Relaxed surfaces of HfTa5C4 (C2/m)

Miller indices refer to the conventional cell with roughly a = 13.8 Å, b = 3.1 Å, c = 6.3 Å, beta = 104.0°. A slab's termination, or an adsorbate's site, needn't be the most stable one. Unless it was free, the lattice is the bulk crystal's, which may come from another functional.

A (11-2) slab (20 C, 5 Hf and 25 Ta atoms), relaxed in r2SCAN:
50
Lattice="7.046 0 0 2.8717 8.3965 0 0 0 23.9593" pbc="T T F"
C 4.877 0.778 7.438
C 7.724 2.231 7.356
C 2.164 6.238 7.4
C 5.029 7.691 7.439
Hf 7.027 0 7.513
Ta 2.766 1.317 7.667
Ta 5.652 2.757 7.665
Ta 8.492 4.258 7.701
Ta 7.135 7.087 7.738
Ta 4.28 5.721 7.769
Ta 4.921 0.671 9.746
C 8.428 4.245 9.738
C 2.82 1.387 9.777
Hf 7.727 2.079 9.785
C 5.601 2.8 9.777
Ta 3.497 3.459 9.817
Ta 6.319 4.872 9.799
Ta 9.201 6.32 9.782
Ta 4.949 7.7 9.755
C 2.87 8.365 9.755
Ta 2.803 1.392 11.932
Ta 5.636 2.82 11.928
C 9.124 6.338 11.942
C 0.706 2.055 12.017
C 3.527 3.47 11.988
Hf 8.438 4.197 11.98
C 6.303 4.923 11.971
Ta 4.195 5.574 12.031
Ta 7.027 7.001 12.027
Ta 9.874 8.395 11.98
Ta 6.333 4.934 14.143
C 6.96 0.028 14.204
Ta 4.881 0.693 14.204
Ta 7.675 2.073 14.177
Ta 3.512 3.521 14.16
C 8.448 4.148 14.221
C 4.229 5.594 14.183
Hf 9.149 6.314 14.175
C 7.01 7.007 14.182
Ta 4.909 7.723 14.213
Ta 2.695 1.306 16.221
Ta 5.55 2.672 16.191
Ta 8.384 4.136 16.258
Ta 4.178 5.636 16.294
Ta 7.064 7.076 16.293
Hf 9.849 8.393 16.447
C 4.801 0.702 16.52
C 4.954 7.616 16.521
C 7.666 2.156 16.559
C 9.152 6.162 16.603

A (100) slab (8 C, 2 Hf and 10 Ta atoms), relaxed in r2SCAN:
20
Lattice="3.1319 0 0 0 6.286 0 0 0 26.173" pbc="T T F"
C 0 2.982 7.394
Ta 1.566 1.48 7.62
Ta 1.566 4.481 7.645
C 1.566 1.355 9.708
Hf 0 2.967 9.792
C 1.566 4.576 9.767
Ta 0 6.11 9.818
Ta 1.566 1.43 11.963
C 0 2.953 12.022
Ta 1.566 4.485 11.991
C 1.566 1.326 14.151
Ta 0 2.85 14.21
Ta 0 6.081 14.182
Hf 1.566 1.313 16.381
Ta 1.566 4.455 16.355
C 0 5.989 16.406
C 0 2.924 16.465
Ta 0 6.085 18.528
Ta 0 2.8 18.553
C 1.566 1.297 18.779

A (112) slab (20 C, 5 Hf and 25 Ta atoms), relaxed in r2SCAN:
50
Lattice="7.046 0 0 0.0875 8.8736 0 0 0 24.8658" pbc="T T F"
C 4.328 2.242 7.505
Ta 4.388 4.31 7.652
Ta 4.287 0.107 7.849
C 6.414 4.506 8.062
C 6.516 8.806 8.133
Hf 6.42 2.182 8.252
Ta 6.395 6.691 8.411
C 1.443 2.211 8.927
Ta 1.371 4.312 9.021
Ta 1.385 0.091 9.069
Ta 3.531 2.209 9.525
C 3.507 4.464 9.556
Ta 3.545 6.677 9.623
C 5.646 6.682 10.297
Ta 5.605 0.043 10.36
C 5.703 2.189 10.373
Hf 5.639 4.4 10.365
C 0.751 4.424 11.044
Ta 0.718 2.218 11.072
Ta 0.714 6.6 11.082
Ta 2.871 4.485 11.651
C 2.83 6.67 11.684
Ta 2.827 8.853 11.768
C 4.862 0.026 12.386
Ta 4.914 2.216 12.433
Hf 4.958 6.653 12.433
C 4.966 4.406 12.48
Ta 7.089 4.453 13.098
C 7.085 6.636 13.182
Ta 7.044 8.821 13.215
C 2.031 0.009 13.822
Ta 2.064 2.214 13.794
Ta 2.156 6.705 13.784
Hf 4.189 0.032 14.501
C 4.125 2.244 14.492
Ta 4.223 4.39 14.505
C 4.269 6.623 14.569
Ta 6.371 6.628 15.242
Ta 6.297 2.223 15.341
C 6.409 8.841 15.309
Ta 1.411 0.12 15.845
Ta 1.397 4.341 15.797
C 1.339 2.221 15.939
Ta 3.521 6.614 16.455
Hf 3.409 2.25 16.614
C 3.4 4.5 16.732
C 3.502 8.8 16.803
Ta 5.541 4.325 17.016
Ta 5.44 0.122 17.214
C 5.5 2.19 17.361

A (001) slab (24 C, 6 Hf and 30 Ta atoms), relaxed in r2SCAN:
60
Lattice="6.2638 0 0 1.5659 6.8697 0 0 0 33.3003" pbc="T T F"
Ta 6.252 0.785 7.68
Ta 1.503 3.267 8.598
Ta 4.747 3.301 8.622
C 1.538 1.135 8.898
C 4.719 1.147 8.896
Ta 3.118 5.876 9.615
Ta 6.275 5.879 9.621
C 3.118 3.694 9.973
C 6.271 3.701 10.026
Hf 3.126 1.488 10.481
Hf 6.261 1.511 10.634
C 1.57 6.175 11.085
C 4.691 6.183 11.08
Ta 1.578 4.004 11.522
Ta 4.68 4.001 11.513
C 1.573 1.838 12.133
C 4.685 1.839 12.135
Ta 3.143 6.572 12.552
Ta 6.25 6.57 12.552
Ta 3.132 2.275 13.588
Ta 6.263 2.279 13.619
Ta 1.564 4.843 14.648
Ta 4.699 4.848 14.65
C 1.566 2.694 15.065
C 4.697 2.694 15.064
Ta 1.566 0.525 15.691
Ta 4.697 0.523 15.684
C 3.132 5.229 16.123
C 6.264 5.227 16.129
Hf 3.133 3.035 16.646
Hf 6.262 3.036 16.654
C 3.132 0.843 17.172
C 6.264 0.841 17.177
Ta 1.566 5.546 17.61
Ta 4.698 5.547 17.616
C 1.566 3.377 18.236
C 4.699 3.376 18.236
Ta 1.568 1.227 18.653
Ta 4.697 1.222 18.65
Ta 3.133 3.792 19.681
Ta 6.263 3.795 19.712
Ta 1.555 6.368 20.749
Ta 4.712 6.37 20.748
C 1.559 4.232 21.167
C 4.71 4.231 21.165
Ta 1.554 2.066 21.779
Ta 4.715 2.069 21.788
C 3.128 6.765 22.215
C 6.271 6.757 22.22
Hf 3.135 4.559 22.666
Hf 6.269 4.582 22.819
C 3.125 2.369 23.274
C 6.278 2.377 23.327
Ta 3.121 0.192 23.679
Ta 6.278 0.195 23.685
C 1.594 4.935 24.402
C 4.676 4.923 24.405
Ta 1.628 2.803 24.702
Ta 4.649 2.77 24.679
Ta 3.143 5.285 25.62

A (510) slab (24 C, 6 Hf and 30 Ta atoms), relaxed in r2SCAN:
60
Lattice="6.286 0 0 -1.6585 10.2833 0 0 0 28.5829" pbc="T T F"
C 3.013 7.065 7.671
Ta 1.524 6.122 8.607
Ta 4.501 6.159 8.657
C 1.288 0.383 8.878
Hf 2.959 8.702 9.131
Ta -0.145 8.705 9.317
C 2.994 4.78 9.454
Ta 2.984 0.957 10.009
Ta -0.12 1.172 10.098
C 1.426 7.483 10.172
C 4.543 7.566 10.216
Ta 1.469 3.681 10.599
Ta 4.507 3.687 10.571
C 2.966 10.117 10.91
Ta -0.17 6.322 11.246
Hf 2.978 6.309 11.27
C 2.992 2.461 11.553
Ta 1.433 8.91 11.878
Ta 4.46 8.929 11.93
C 1.36 5.051 12.214
C 4.591 5.089 12.267
Ta 1.461 1.23 12.602
Ta 4.488 1.259 12.609
C 2.96 7.734 12.981
Ta -0.172 3.885 13.283
Hf 2.974 3.88 13.272
C 2.981 0.014 13.601
Ta 1.437 6.494 13.944
Ta 4.493 6.5 13.958
C 1.346 2.663 14.263
C 4.593 2.701 14.32
Ta -0.213 9.148 14.625
Ta 2.843 9.154 14.639
C 2.957 5.35 14.982
Ta -0.176 1.479 15.3
Hf 2.964 1.485 15.31
C 1.32 7.914 15.602
Ta 1.45 4.106 15.974
Ta 4.477 4.134 15.981
C 1.348 0.276 16.316
C 4.578 0.314 16.368
Ta -0.18 6.719 16.653
Ta 2.847 6.738 16.704
C 2.946 2.903 17.03
Hf 1.302 9.338 17.313
Ta 4.449 9.325 17.337
C 1.314 5.531 17.673
Ta 1.431 1.677 18.012
Ta 4.47 1.683 17.984
C -0.263 8.082 18.367
C 2.853 8.164 18.411
Ta -0.227 4.192 18.485
Ta 2.954 4.407 18.574
C 2.944 0.584 19.129
Ta 4.425 6.943 19.266
Hf 1.321 6.945 19.452
C 4.65 4.981 19.705
Ta -0.221 9.488 19.926
Ta 2.756 9.525 19.976
C 1.266 8.583 20.912

A (51-2) slab (24 C, 6 Hf and 30 Ta atoms), relaxed in r2SCAN:
60
Lattice="8.2649 0 0 -2.3328 8.5619 0 0 0 26.8111" pbc="T T F"
C 6.644 4.159 7.663
Ta 5.919 6.143 7.788
Ta 7.169 2.077 7.978
C 5.295 1.44 8.658
C 4.002 5.795 8.655
Hf 4.744 3.627 8.779
Ta 3.636 7.963 8.899
C -1.071 6.615 9.326
Ta 0.465 0.034 9.48
Ta -0.605 4.521 9.506
C 2.929 3.152 9.965
Ta 3.693 1.165 10.106
Ta 2.452 5.208 10.061
Ta 6.519 1.872 10.652
C 5.93 3.949 10.661
Hf 5.32 6.057 10.701
C 4.674 8.23 10.668
C 1.811 0.507 11.124
Ta 0.017 6.965 11.143
Ta 1.215 2.589 11.219
Ta 4.144 3.444 11.85
C 3.521 5.586 11.89
Ta 2.956 7.719 11.901
C 7.625 2.154 12.483
Ta 7.097 4.281 12.52
C -1.682 6.404 12.494
Hf -2.323 8.561 12.498
Ta 2.941 0.861 13.037
C 2.372 2.955 13.055
Ta 1.824 5.05 13.137
Ta 4.701 5.964 13.674
Ta 5.917 1.592 13.774
C 4.153 8.06 13.756
C 1.234 0.299 14.328
Hf 0.583 2.454 14.313
C -0.057 4.611 14.317
Ta -0.572 6.734 14.291
Ta 3.569 3.296 14.91
C 3.004 5.429 14.921
Ta 2.381 7.57 14.961
Ta 5.31 8.426 15.592
C 7.047 1.946 15.687
Ta 6.509 4.05 15.668
C 1.852 2.785 16.143
Hf 1.205 4.958 16.11
C 0.596 7.066 16.15
Ta 2.339 0.581 16.159
Ta 5.166 1.288 16.705
Ta 4.073 5.807 16.75
C 3.597 7.863 16.846
Ta 0.128 2.419 17.331
Ta -1.134 6.494 17.305
C -0.669 4.4 17.486
Ta 2.889 3.052 17.912
Hf 1.782 7.387 18.032
C 3.564 1.013 18.153
C 2.523 5.22 18.156
Ta 1.69 0.376 18.833
Ta 0.607 4.872 19.023
C -0.119 6.855 19.148
